Relaxed structures: Pm-3m NiAl(110) on I41md TaAs(001)

6 cells of NiAl(110) on 6 of TaAs(001), with [1-12] along [010]; the film is strained by +4.2% and −1.8% in the plane and −0.1% along its normal. The learned potential PET-MAD placed the film on the substrate, for up to three pairs of terminations. DFT then relaxed up to 6 Å on each side of the interface, with the rest of the substrate held and the rest of the film rigid, and the same atoms of each slab alone.

The interface (36 Al, 24 As, 36 Ni and 24 Ta atoms), relaxed in r2SCAN+rVV10:
120
Lattice="6.8749 0 0 0 10.3123 0 0 0 35.84" pbc="T T F"
As 0.003 1.709 6.907
As 3.441 1.709 6.907
As 0.003 5.146 6.907
As 3.441 5.146 6.907
As 0.003 8.584 6.907
As 3.441 8.584 6.907
Ta 1.725 3.426 7.864
Ta 5.163 3.426 7.864
Ta 1.725 6.864 7.864
Ta 5.163 6.864 7.864
Ta 1.725 10.301 7.864
Ta 5.163 10.301 7.864
As 0.004 3.435 9.869
As 3.442 3.435 9.869
As 0.004 6.873 9.869
As 3.442 6.873 9.869
As 0.004 10.31 9.869
As 3.442 10.31 9.869
Ta 1.722 1.717 10.851
Ta 5.16 1.717 10.851
Ta 1.722 5.155 10.851
Ta 5.16 5.155 10.851
Ta 1.722 8.592 10.851
Ta 5.16 8.592 10.851
As 1.719 3.438 12.794
As 5.161 3.436 12.793
As 1.718 6.87 12.793
As 5.16 6.867 12.794
As 1.718 10.309 12.791
As 5.161 10.31 12.791
Ta 3.437 1.724 13.745
Ta 3.442 8.582 13.742
Ta 0.004 1.71 13.762
Ta 0.002 5.154 13.769
Ta 3.439 5.152 13.768
Ta 0 8.594 13.765
As 1.749 1.704 15.716
As 5.136 1.714 15.71
As 5.165 5.129 15.737
As 1.713 5.162 15.739
As 1.751 8.578 15.711
As 5.12 8.591 15.717
Ta 0.014 3.389 16.632
Ta 6.86 6.907 16.625
Ta 0.003 10.295 16.588
Ta 3.415 3.441 16.706
Ta 3.463 6.84 16.711
Ta 3.439 10.311 16.671
Ni 5.553 9.245 18.634
Ni 1.302 0.979 18.664
Al 5.749 1.58 18.724
Al 1.109 8.649 18.731
Ni 5.743 4.178 18.847
Ni 1.111 6.037 18.828
Ni 3.547 2.461 19.012
Al 1.27 3.436 18.978
Al 3.433 5.117 18.961
Al 5.601 6.787 18.974
Ni 3.313 7.759 19.024
Al 3.43 10.264 19.247
Al 6.869 10.264 20.744
Ni 0.009 2.482 20.886
Al 4.614 3.417 20.94
Al 6.871 5.108 20.876
Al 2.248 6.792 20.939
Ni 6.857 7.73 20.894
Al 4.591 8.554 20.946
Ni 4.651 0.933 21.019
Al 2.278 1.662 20.95
Ni 2.281 4.277 20.971
Ni 4.587 5.938 20.97
Ni 2.213 9.277 21.021
Ni 1.139 0.753 22.907
Al 1.139 3.367 22.943
Al 5.73 6.84 22.944
Ni 5.731 9.454 22.903
Al 3.435 10.26 22.939
Al 5.758 1.692 22.976
Ni 3.44 2.538 22.962
Ni 5.746 4.267 22.959
Al 3.435 5.104 22.973
Ni 1.124 5.937 22.96
Ni 3.43 7.668 22.957
Al 1.111 8.515 22.978
Ni 4.579 0.808 24.982
Al 2.287 1.667 24.971
Ni 6.871 2.527 24.982
Al 4.579 3.386 24.971
Ni 2.288 4.246 24.982
Al 6.871 5.104 24.971
Ni 4.579 5.965 24.982
Al 2.287 6.823 24.971
Ni 6.871 7.683 24.982
Al 4.579 8.542 24.971
Ni 2.288 9.402 24.982
Al 6.871 10.261 24.971
Ni 1.142 0.808 26.944
Ni 3.433 2.527 26.944
Ni 5.725 4.246 26.944
Ni 1.142 5.964 26.944
Ni 3.433 7.683 26.944
Ni 5.725 9.402 26.944
Al 5.724 1.667 26.997
Al 1.141 3.386 26.997
Al 3.433 5.105 26.997
Al 5.724 6.823 26.997
Al 1.141 8.542 26.997
Al 3.433 10.261 26.997
Ni 4.58 0.808 28.915
Ni 6.871 2.527 28.915
Ni 2.288 4.245 28.915
Ni 4.58 5.964 28.915
Ni 6.871 7.683 28.915
Ni 2.288 9.401 28.915
Al 2.289 1.668 29.037
Al 4.58 3.387 29.037
Al 6.872 5.106 29.037
Al 2.289 6.824 29.037
Al 4.58 8.543 29.037
Al 6.872 10.262 29.037

The strained slab of Pm-3m NiAl(110) alone (36 Al and 36 Ni atoms), relaxed in r2SCAN+rVV10:
72
Lattice="6.8749 0 0 0 10.3123 0 0 0 24" pbc="T T F"
Al 5.724 1.648 6.904
Al 1.141 3.366 6.904
Al 3.432 5.085 6.904
Al 5.724 6.804 6.904
Al 1.141 8.523 6.904
Al 3.432 10.241 6.904
Ni 1.141 0.788 7.064
Ni 3.432 2.507 7.064
Ni 5.724 4.225 7.064
Ni 1.141 5.944 7.064
Ni 3.432 7.663 7.064
Ni 5.724 9.382 7.064
Ni 4.578 0.788 8.994
Al 2.286 1.647 8.964
Ni 6.87 2.507 8.994
Al 4.578 3.366 8.964
Ni 2.286 4.226 8.994
Al 6.87 5.085 8.964
Ni 4.578 5.944 8.994
Al 2.286 6.804 8.964
Ni 6.87 7.663 8.994
Al 4.578 8.522 8.964
Ni 2.286 9.382 8.994
Al 6.87 10.241 8.964
Ni 1.14 0.788 10.972
Al 5.724 1.647 10.989
Ni 3.432 2.507 10.972
Al 1.14 3.366 10.989
Ni 5.723 4.226 10.972
Al 3.432 5.085 10.989
Ni 1.14 5.944 10.972
Al 5.724 6.804 10.989
Ni 3.432 7.663 10.972
Al 1.14 8.522 10.989
Ni 5.723 9.382 10.972
Al 3.432 10.241 10.989
Ni 4.577 0.789 13.01
Al 2.285 1.647 13
Ni 6.869 2.508 13.01
Al 4.577 3.366 13
Ni 2.286 4.226 13.01
Al 6.869 5.085 13
Ni 4.577 5.945 13.01
Al 2.285 6.803 13
Ni 6.869 7.664 13.01
Al 4.577 8.522 13
Ni 2.286 9.383 13.01
Al 6.869 10.241 13
Ni 1.14 0.789 14.972
Al 5.723 1.648 15.026
Ni 3.431 2.507 14.972
Al 1.139 3.366 15.026
Ni 5.723 4.226 14.972
Al 3.431 5.085 15.026
Ni 1.14 5.945 14.972
Al 5.723 6.804 15.026
Ni 3.431 7.663 14.972
Al 1.139 8.523 15.026
Ni 5.723 9.382 14.972
Al 3.431 10.241 15.026
Ni 4.578 0.788 16.944
Ni 6.869 2.507 16.944
Ni 2.286 4.226 16.944
Ni 4.578 5.944 16.944
Ni 6.869 7.663 16.944
Ni 2.286 9.382 16.944
Al 2.287 1.649 17.065
Al 4.578 3.367 17.065
Al 6.87 5.086 17.065
Al 2.287 6.805 17.065
Al 4.578 8.524 17.065
Al 6.87 10.242 17.065
